Relaxed point defects in Hf3GaC2 (P63/mmc)

Each is one defect in a periodic cell, named by the atoms that it adds and removes. Nearby atoms may have rearranged, and its site needn't be the most stable one. Unless it was free, the lattice is the bulk crystal's, which may come from another functional.

Mo in place of one Hf atom (C36Ga18Hf53Mo), relaxed in r2SCAN:
108
Lattice="-9.8738 0 0 4.9369 -8.551 0 0 0 19.1883" pbc="T T T"
Hf -1.662 -8.542 0.027
Hf 1.662 -8.542 0.027
Hf 4.937 -8.549 0.016
Hf -3.293 -5.701 0.016
Hf 0 -5.694 0.026
Hf 3.293 -5.701 0.016
Hf -4.937 -2.869 0.027
Hf -1.64 -2.854 0.026
Hf 1.64 -2.854 0.026
C -3.312 -7.589 1.385
C 0 -7.593 1.407
C 3.312 -7.589 1.385
C -4.937 -4.774 1.385
C -1.65 -4.753 1.406
C 1.65 -4.753 1.406
C -6.589 -1.904 1.407
C -3.285 -1.904 1.407
C 0 -1.895 1.406
Mo -4.937 -6.651 2.425
Hf -1.663 -6.649 2.584
Hf 1.663 -6.649 2.584
Hf -6.576 -3.816 2.584
Hf -3.298 -3.816 2.584
Hf 0 -3.8 2.59
Hf -4.937 -0.95 2.564
Hf -8.239 -0.936 2.584
Hf -1.635 -0.936 2.584
Ga -4.937 -8.374 4.735
Ga -6.43 -5.789 4.735
Ga -3.444 -5.789 4.735
Ga 0 -5.735 4.79
Ga -8.198 -2.833 4.79
Ga -4.937 -2.827 4.8
Ga -1.675 -2.833 4.79
Ga -6.563 -0.011 4.8
Ga -3.311 -0.011 4.8
Hf -1.652 -6.656 7.013
Hf 1.652 -6.656 7.013
Hf -6.575 -3.804 7.013
Hf -3.299 -3.804 7.013
Hf 0 -3.8 7.013
Hf -4.937 -0.95 7.034
Hf -8.227 -0.942 7.013
Hf -1.647 -0.942 7.013
Hf -4.937 -6.651 7.07
C -3.286 -7.604 8.209
C 0 -7.597 8.193
C 3.286 -7.604 8.209
C -1.647 -4.751 8.181
C 1.647 -4.751 8.181
C -4.937 -4.744 8.209
C -6.586 -1.902 8.193
C -3.288 -1.902 8.193
C 0 -1.899 8.181
Hf -3.288 -5.699 9.589
Hf 0 -5.701 9.577
Hf 3.288 -5.699 9.589
Hf -4.937 -2.85 9.585
Hf -1.646 -2.85 9.577
Hf 1.646 -2.85 9.577
Hf -6.582 0 9.585
Hf -3.291 0 9.585
Hf 0 -0.004 9.589
C -4.937 -6.651 10.978
C -1.645 -6.651 10.971
C 1.645 -6.651 10.971
C -6.583 -3.8 10.971
C -3.291 -3.8 10.971
C 0 -3.8 10.966
C -8.228 -0.951 10.971
C -4.937 -0.95 10.974
C -1.646 -0.951 10.971
Hf -3.29 -7.602 12.148
Hf 0 -7.6 12.146
Hf 3.29 -7.602 12.148
Hf -4.937 -4.749 12.148
Hf -1.643 -4.749 12.143
Hf 1.643 -4.749 12.143
Hf -6.584 -1.901 12.146
Hf -3.29 -1.901 12.146
Hf 0 -1.903 12.143
Ga -3.288 -5.699 14.394
Ga 0 -5.701 14.394
Ga 3.288 -5.699 14.394
Ga -1.646 -2.85 14.394
Ga 1.646 -2.85 14.394
Ga -4.937 -2.841 14.396
Ga -6.575 -0.005 14.396
Ga -3.299 -0.005 14.396
Ga 0 -0.004 14.394
Hf -3.293 -7.6 16.641
Hf 3.293 -7.6 16.641
Hf -4.937 -4.753 16.641
Hf -1.647 -4.751 16.646
Hf 1.647 -4.751 16.646
Hf 0 -1.899 16.646
Hf 0 -7.6 16.653
Hf -6.583 -1.9 16.653
Hf -3.291 -1.9 16.653
C -4.937 -6.651 17.802
C -1.644 -6.651 17.815
C 1.644 -6.651 17.815
C -6.584 -3.799 17.815
C -3.29 -3.799 17.815
C 0 -3.8 17.82
C -8.227 -0.952 17.815
C -4.937 -0.95 17.828
C -1.647 -0.952 17.815

Mo in place of one Ga atom (C36Ga17Hf54Mo), relaxed in r2SCAN:
108
Lattice="-9.8738 0 0 4.9369 -8.551 0 0 0 19.1883" pbc="T T T"
Hf -6.58 -5.699 0.003
Hf -3.293 -5.699 0.003
Hf 0 -5.701 0.003
Hf -4.937 -2.85 0.017
Hf -8.226 -2.849 0.003
Hf -1.648 -2.849 0.003
Hf -6.582 -0.002 0.003
Hf -3.291 -0.002 0.003
C -3.289 -7.599 1.356
C 0 -7.601 1.394
C 3.289 -7.599 1.356
C -1.646 -4.75 1.394
C 1.646 -4.75 1.394
C -4.937 -4.747 1.399
C -6.579 -1.902 1.399
C -3.295 -1.902 1.399
C 0 -1.903 1.356
Hf -4.937 -6.674 2.562
Hf -1.657 -6.657 2.558
Hf 1.657 -6.657 2.558
Hf -6.593 -3.807 2.588
Hf -3.281 -3.807 2.588
Hf 0 -3.788 2.558
Hf -8.248 -0.939 2.562
Hf -4.937 -0.938 2.588
Hf -1.626 -0.939 2.562
Ga -1.789 -8.527 4.797
Ga 1.789 -8.527 4.797
Ga -3.342 -5.837 4.797
Ga 3.342 -5.837 4.797
Ga 0 -5.701 4.797
Ga -4.937 -2.85 4.797
Ga -1.553 -2.738 4.797
Ga 1.553 -2.738 4.797
Mo 0 0 4.797
Hf -4.937 -6.674 7.032
Hf -1.657 -6.657 7.036
Hf 1.657 -6.657 7.036
Hf -6.593 -3.807 7.006
Hf -3.281 -3.807 7.006
Hf 0 -3.788 7.036
Hf -8.248 -0.939 7.032
Hf -4.937 -0.938 7.006
Hf -1.626 -0.939 7.032
C -3.289 -7.599 8.238
C 0 -7.601 8.2
C 3.289 -7.599 8.238
C -1.646 -4.75 8.2
C 1.646 -4.75 8.2
C -4.937 -4.747 8.196
C -6.579 -1.902 8.196
C -3.295 -1.902 8.196
C 0 -1.903 8.238
Hf -6.58 -5.699 9.591
Hf -3.293 -5.699 9.591
Hf 0 -5.701 9.591
Hf -4.937 -2.85 9.577
Hf -8.226 -2.849 9.591
Hf -1.648 -2.849 9.591
Hf -6.582 -0.002 9.591
Hf -3.291 -0.002 9.591
Hf 0 0 9.61
C -4.937 -6.649 10.983
C -1.644 -6.65 10.979
C 1.644 -6.65 10.979
C -6.582 -3.8 10.975
C -3.292 -3.8 10.975
C 0 -3.802 10.979
C -8.227 -0.951 10.983
C -4.937 -0.951 10.975
C -1.647 -0.951 10.983
Hf 0 -7.602 12.149
Hf -1.647 -4.75 12.149
Hf 1.647 -4.75 12.149
Hf -3.291 -7.601 12.156
Hf 3.291 -7.601 12.156
Hf -4.937 -4.748 12.15
Hf -6.58 -1.901 12.15
Hf -3.293 -1.901 12.15
Hf 0 -1.9 12.156
Ga -6.578 -5.692 14.391
Ga -3.296 -5.692 14.391
Ga 0 -5.701 14.391
Ga -8.218 -2.85 14.391
Ga -4.937 -2.85 14.391
Ga -1.655 -2.85 14.391
Ga -6.578 -0.008 14.391
Ga -3.296 -0.008 14.391
Ga 0 0 14.391
Hf -3.291 -7.601 16.627
Hf 0 -7.602 16.633
Hf 3.291 -7.601 16.627
Hf -4.937 -4.748 16.632
Hf -1.647 -4.75 16.633
Hf 1.647 -4.75 16.633
Hf -6.58 -1.901 16.632
Hf -3.293 -1.901 16.632
Hf 0 -1.9 16.627
C -4.937 -6.649 17.8
C -1.644 -6.65 17.803
C 1.644 -6.65 17.803
C -6.582 -3.8 17.807
C -3.292 -3.8 17.807
C 0 -3.802 17.803
C -8.227 -0.951 17.8
C -4.937 -0.951 17.807
C -1.647 -0.951 17.8
Hf 0 0 19.172

Mo in place of one C atom (C35Ga18Hf54Mo), relaxed in r2SCAN:
108
Lattice="-9.8738 0 0 4.9369 -8.551 0 0 0 19.1883" pbc="T T T"
Hf -4.942 -8.523 0.001
Hf -1.637 -8.528 0.013
Hf -6.58 -5.664 -0.002
Hf 0.009 -5.662 0.014
Hf -3.292 -5.646 0.014
C -3.289 -7.566 1.388
C 0.005 -7.567 1.386
C 3.292 -7.567 1.382
C -4.935 -4.713 1.384
C -1.644 -4.714 1.386
C 1.649 -4.715 1.39
C -6.58 -1.868 1.387
C -3.288 -1.864 1.376
C 0.002 -1.865 1.384
Hf -3.289 -3.76 2.548
Hf -4.932 -0.919 2.549
Hf -4.937 -6.616 2.552
Hf -1.644 -6.617 2.558
Hf 1.65 -6.619 2.554
Hf -6.579 -3.767 2.551
Hf 0 -3.764 2.552
Hf -8.228 -0.917 2.556
Hf -1.645 -0.918 2.551
Ga -4.945 -8.52 4.769
Ga -1.63 -8.531 4.768
Ga 1.643 -8.526 4.769
Ga -6.578 -5.674 4.772
Ga -3.296 -5.665 4.77
Ga 0.004 -5.676 4.77
Ga -8.227 -2.827 4.771
Ga -4.925 -2.819 4.771
Ga -1.661 -2.816 4.771
Hf -4.942 -6.629 6.991
Hf -1.644 -6.635 6.976
Hf 1.639 -6.635 6.986
Hf -6.58 -3.768 6.987
Hf -3.297 -3.768 6.99
Hf -0.003 -3.778 6.996
Hf -8.222 -0.929 6.974
Hf -4.937 -0.927 7.001
Hf -1.66 -0.931 6.981
C -3.298 -7.576 8.135
C 0.003 -7.578 8.157
C 3.294 -7.573 8.169
C -4.945 -4.737 8.175
C -1.649 -4.729 8.156
C 1.652 -4.73 8.172
C -6.583 -1.881 8.157
C -3.295 -1.875 8.17
C -0.004 -1.878 8.155
Hf -1.658 -8.531 9.538
Hf -3.258 -5.657 9.506
Hf -0.006 -5.682 9.537
Hf 3.248 -5.658 9.52
Hf -8.232 -2.823 9.546
Hf -0.009 -0.045 9.504
Hf 1.659 -8.524 9.562
Hf -4.934 -2.835 9.565
Hf -1.66 -2.826 9.55
C -1.658 -6.628 10.891
C 1.669 -6.636 10.929
C -6.573 -3.795 10.931
C -3.301 -3.752 10.922
C -0.007 -3.795 10.92
C -8.247 -0.904 10.876
C -4.954 -0.912 10.926
C -1.656 -0.922 10.909
Mo -3.477 -7.415 11.748
Hf -0.032 -7.553 12.08
Hf -1.669 -4.75 12.063
Hf 1.654 -4.756 12.085
Hf -4.904 -4.711 12.147
Hf -6.604 -1.87 12.093
Hf -0.016 -1.889 12.083
Hf -3.293 -1.846 12.139
Hf 3.366 -7.594 12.16
Hf -8.518 -0.113 14.091
Ga -3.298 -5.918 14.321
Ga 1.551 -7.96 14.352
Ga -0.038 -5.491 14.366
Ga -6.573 -5.43 14.381
Ga -1.994 -3.202 14.352
Ga -4.91 -2.969 14.362
Ga 1.617 -2.983 14.37
Ga -1.299 -0.765 14.384
Ga -5.774 -0.428 14.398
Hf 3.308 -7.56 16.617
Hf -4.927 -4.709 16.627
Hf 1.643 -4.728 16.645
Hf -6.597 -1.871 16.629
Hf 0.006 -1.866 16.622
Hf -3.289 -1.831 16.576
Hf -3.272 -7.532 16.722
Hf 0.001 -7.542 16.661
Hf -1.641 -4.724 16.658
C -4.937 -6.602 17.816
C -1.634 -6.606 17.839
C 1.659 -6.617 17.819
C -6.577 -3.773 17.812
C -0.002 -3.769 17.813
C -3.289 -3.742 17.8
C -8.227 -0.927 17.832
C -4.939 -0.913 17.812
C -1.644 -0.91 17.817
Hf 1.653 -8.52 19.178
Hf -8.226 -2.818 19.186
Hf -4.931 -2.808 19.17
Hf -1.648 -2.806 19.174
